Relaxed crystal structures

Cu2Ti3O8 (C2/m), relaxed in r2SCAN+U:
{"group": "C2/m", "cell": {"a": 9.709, "b": 5.814, "c": 5.121, "beta": 100.14}, "sites": [["Cu", "4i", 0.2803, 0, 0.9455], ["Ti", "2a", 0, 0, 0], ["Ti", "4h", 0, 0.2627, 0.5], ["O", "4i", 0.0984, 0, 0.3558], ["O", "4i", 0.3958, 0, 0.6174], ["O", "8j", 0.1215, 0.2305, 0.8641]]}

Cu2Mg(PO4)2 (P21/c), relaxed in r2SCAN+U:
{"group": "P2_1/n", "cell": {"a": 7.658, "b": 7.939, "c": 5.148, "beta": 92.78}, "sites": [["Cu", "4e", 0.6152, 0.1406, 0.1135], ["Mg", "2d", 0, 0, 0.5], ["P", "4e", 0.1958, 0.1977, 0.0377], ["O", "4e", 0.0613, 0.1539, 0.8115], ["O", "4e", 0.1096, 0.1988, 0.2978], ["O", "4e", 0.2606, 0.3735, 0.955], ["O", "4e", 0.3475, 0.0703, 0.0472]]}
